Relaxed structures from a DFT study of a free-standing (100) film of 2 cation layers cut from non-polar orthorhombic (Pbcn) Hf0.5Zr0.5O2; indexed on a 4.9 × 5.7 × 5.2 Å cell, Hf and Zr in alternate planes, bare

They can include metastable forms, forms that only their symmetry keeps from distorting, and reference structures, such as a clean host or a free molecule. Many lattices were held, and may come from another functional. Learned potentials proposed many of the starting structures, and made any amorphous part.

A film (2 Hf, 8 O and 2 Zr atoms), relaxed in r2SCAN+rVV10:
12
Lattice="5.2088 0 0 0 5.6945 0 0 0 17.9" pbc="T T F"
O 0.466 0.425 6.998
O 3.056 5.229 7.007
Zr 3.997 0.919 7.955
Hf 1.395 4.765 8.022
O 2.867 2.703 8.486
O 0.282 3.011 8.48
O 2.489 0.163 9.42
O 5.114 5.551 9.415
Hf 1.376 1.917 9.877
Zr 3.983 3.767 9.946
O 4.925 2.383 10.894
O 2.305 3.272 10.902

A film (2 Hf, 8 O and 2 Zr atoms), relaxed in r2SCAN+rVV10:
12
Lattice="5.2088 0 0 0 5.6945 0 0 0 18" pbc="T T F"
O 4.601 2.161 6.985
O 1.975 4.984 6.989
Zr 3.277 0.718 7.63
Hf 0.668 3.57 7.665
O 2.015 2.186 8.257
O 4.612 5.027 8.254
O 3.213 0.668 9.746
O 0.601 3.509 9.743
Hf 1.948 2.125 10.335
Zr 4.548 4.976 10.37
O 0.641 0.711 11.011
O 3.225 3.533 11.015
